Relaxed structures from a DFT study of Ga on Si's site next to Ge on Si's site in Si (Fd-3m)

They can include metastable forms, forms that only their symmetry keeps from distorting, and reference structures, such as a clean host or a free molecule. Many lattices were held, and may come from another functional. Learned potentials proposed many of the starting structures, and made any amorphous part.

A supercell with the defect (1 Ga, 1 Ge and 214 Si atoms, charge -1), relaxed in r2SCAN:
216
Lattice="16.3327 0 0 0 0 16.3327 0 -16.3327 0" pbc="T T T"
Si 0.68 -15.653 0.679
Si 6.128 -15.652 0.684
Si 11.569 -15.652 0.68
Si 3.402 -12.93 0.681
Si 8.847 -12.93 0.68
Si 14.29 -12.931 0.68
Si 0.681 -10.205 0.684
Si 6.125 -10.208 0.681
Si 11.569 -10.209 0.68
Si 3.403 -7.485 0.68
Si 8.847 -7.486 0.68
Si 14.291 -7.489 0.683
Si 0.681 -4.764 0.68
Si 6.124 -4.764 0.68
Si 11.569 -4.763 0.68
Si 3.402 -2.042 0.68
Si 8.844 -2.042 0.684
Si 14.292 -2.041 0.679
Si 4.764 -14.291 2.042
Si 10.209 -14.29 2.041
Si 15.652 -14.291 2.041
Si 2.042 -11.568 2.041
Si 7.486 -11.569 2.041
Si 12.93 -11.569 2.041
Si 4.764 -8.847 2.042
Si 10.208 -8.847 2.041
Si 15.652 -8.847 2.04
Si 2.042 -6.124 2.041
Si 7.486 -6.124 2.041
Si 12.93 -6.124 2.041
Si 4.764 -3.403 2.041
Si 10.208 -3.403 2.04
Si 15.652 -3.402 2.041
Si 2.041 -0.68 2.041
Si 7.487 -0.68 2.04
Si 12.931 -0.68 2.041
Si 3.402 -15.652 3.403
Si 8.843 -15.652 3.399
Si 14.291 -15.653 3.405
Si 0.68 -12.929 3.402
Si 6.124 -12.93 3.404
Si 11.569 -12.931 3.403
Si 3.402 -10.209 3.404
Si 8.847 -10.208 3.403
Si 14.29 -10.205 3.399
Si 0.681 -7.492 3.398
Si 6.124 -7.486 3.403
Si 11.569 -7.485 3.403
Si 3.402 -4.763 3.403
Si 8.847 -4.764 3.403
Si 14.29 -4.764 3.402
Si 0.68 -2.041 3.404
Si 6.13 -2.042 3.398
Si 11.567 -2.042 3.401
Si 2.038 -14.291 4.764
Si 7.486 -14.291 4.764
Si 12.929 -14.29 4.764
Si 4.762 -11.57 4.765
Si 10.208 -11.569 4.763
Si 15.651 -11.562 4.757
Si 2.042 -8.848 4.764
Si 7.486 -8.847 4.764
Si 12.93 -8.847 4.763
Si 4.763 -6.124 4.764
Si 10.209 -6.123 4.764
Si 15.653 -6.136 4.752
Si 2.042 -3.403 4.765
Si 7.486 -3.403 4.764
Si 12.93 -3.399 4.763
Si 4.775 -0.682 4.753
Si 10.201 -0.679 4.756
Si 15.652 -0.681 4.768
Si 6.124 -15.652 6.125
Si 11.558 -15.657 6.115
Si 0.679 -15.65 6.129
Si 3.401 -12.932 6.127
Si 8.846 -12.93 6.125
Si 14.296 -12.921 6.116
Si 0.68 -10.209 6.125
Si 6.124 -10.209 6.125
Si 11.569 -10.208 6.125
Si 3.402 -7.486 6.126
Si 8.847 -7.485 6.125
Si 14.29 -7.486 6.125
Si 0.674 -4.779 6.11
Si 6.124 -4.763 6.126
Si 11.57 -4.763 6.126
Si 3.416 -2.036 6.111
Si 8.847 -2.042 6.125
Si 14.287 -2.042 6.128
Si 4.763 -14.291 7.489
Si 10.208 -14.29 7.484
Si 15.636 -14.285 7.48
Si 2.038 -11.573 7.49
Si 7.486 -11.568 7.485
Si 12.929 -11.569 7.484
Si 4.763 -8.848 7.486
Si 10.207 -8.847 7.485
Si 15.652 -8.847 7.486
Si 2.042 -6.124 7.485
Si 7.486 -6.124 7.485
Si 12.93 -6.125 7.489
Si 4.763 -3.403 7.485
Si 10.212 -3.399 7.489
Si 15.651 -3.426 7.461
Si 2.065 -0.679 7.463
Si 7.486 -0.68 7.486
Si 12.923 -0.664 7.478
Si 8.848 -15.653 8.847
Si 3.398 -15.649 8.848
Si 14.267 -15.63 8.829
Si 0.678 -12.939 8.849
Si 6.126 -12.929 8.847
Si 3.402 -10.209 8.847
Si 8.843 -10.205 8.847
Si 14.291 -10.21 8.848
Si 0.68 -7.485 8.848
Si 6.13 -7.492 8.847
Si 11.567 -7.488 8.847
Si 8.847 -4.764 8.847
Si 14.288 -4.76 8.847
Ge 0.684 -2.047 8.844
Si 6.123 -2.041 8.848
Si 11.577 -2.04 8.848
Si 11.556 -12.917 8.851
Si 3.417 -4.779 8.853
Si 2.047 -14.285 10.225
Si 7.486 -14.291 10.208
Si 12.92 -14.28 10.189
Si 4.77 -11.563 10.209
Si 10.2 -11.56 10.207
Si 15.652 -11.573 10.208
Si 2.041 -8.847 10.208
Si 7.487 -8.847 10.208
Si 12.931 -8.847 10.208
Si 4.775 -6.136 10.207
Si 10.202 -6.131 10.209
Si 15.653 -6.12 10.207
Si 2.066 -3.426 10.209
Si 7.487 -3.402 10.208
Si 12.924 -3.408 10.223
Si 4.76 -0.681 10.207
Si 10.212 -0.68 10.207
Ga 15.621 -0.648 10.238
Si 6.123 -15.653 11.569
Si 11.578 -15.653 11.567
Si 0.698 -15.63 11.593
Si 3.412 -12.921 11.565
Si 8.847 -12.931 11.57
Si 14.292 -12.939 11.568
Si 0.68 -10.21 11.569
Si 6.128 -10.205 11.57
Si 11.569 -10.209 11.57
Si 3.403 -7.486 11.57
Si 8.844 -7.489 11.569
Si 14.292 -7.484 11.568
Si 0.681 -4.76 11.572
Si 6.125 -4.764 11.57
Si 11.56 -4.773 11.564
Si 14.269 -2.06 11.591
Si 3.399 -2.042 11.573
Si 8.849 -2.041 11.569
Si 4.763 -14.29 12.931
Si 10.212 -14.294 12.926
Si 15.671 -14.28 12.94
Si 2.043 -11.569 12.931
Si 7.487 -11.569 12.93
Si 12.934 -11.572 12.926
Si 4.764 -8.847 12.93
Si 10.209 -8.847 12.93
Si 15.652 -8.847 12.929
Si 2.039 -6.125 12.93
Si 7.486 -6.124 12.93
Si 12.93 -6.123 12.93
Si 4.765 -3.399 12.93
Si 10.209 -3.403 12.93
Si 15.637 -3.408 12.936
Si 2.049 -0.664 12.937
Si 7.487 -0.68 12.929
Si 12.921 -0.697 12.939
Si 3.412 -15.657 14.301
Si 8.848 -15.652 14.291
Si 14.293 -15.653 14.282
Si 0.676 -12.917 14.305
Si 6.125 -12.931 14.291
Si 11.571 -12.932 14.29
Si 3.402 -10.208 14.291
Si 8.848 -10.209 14.291
Si 14.29 -10.209 14.291
Si 0.681 -7.488 14.293
Si 6.124 -7.485 14.291
Si 11.57 -7.486 14.29
Si 3.401 -4.763 14.29
Si 8.847 -4.763 14.291
Si 14.296 -4.772 14.3
Si 0.679 -2.04 14.283
Si 6.126 -2.042 14.293
Si 11.557 -2.037 14.303
Si 12.934 -14.294 15.648
Si 2.039 -3.399 15.648
Si 15.653 -0.68 15.648
Si 2.043 -14.29 15.652
Si 7.487 -14.29 15.651
Si 4.764 -11.569 15.652
Si 10.21 -11.57 15.65
Si 15.653 -11.56 15.66
Si 2.042 -8.847 15.653
Si 7.486 -8.847 15.652
Si 12.93 -8.847 15.651
Si 4.763 -6.124 15.651
Si 10.209 -6.124 15.651
Si 15.651 -6.131 15.658
Si 7.487 -3.403 15.652
Si 12.93 -3.403 15.651
Si 4.771 -0.679 15.659
Si 10.201 -0.681 15.659
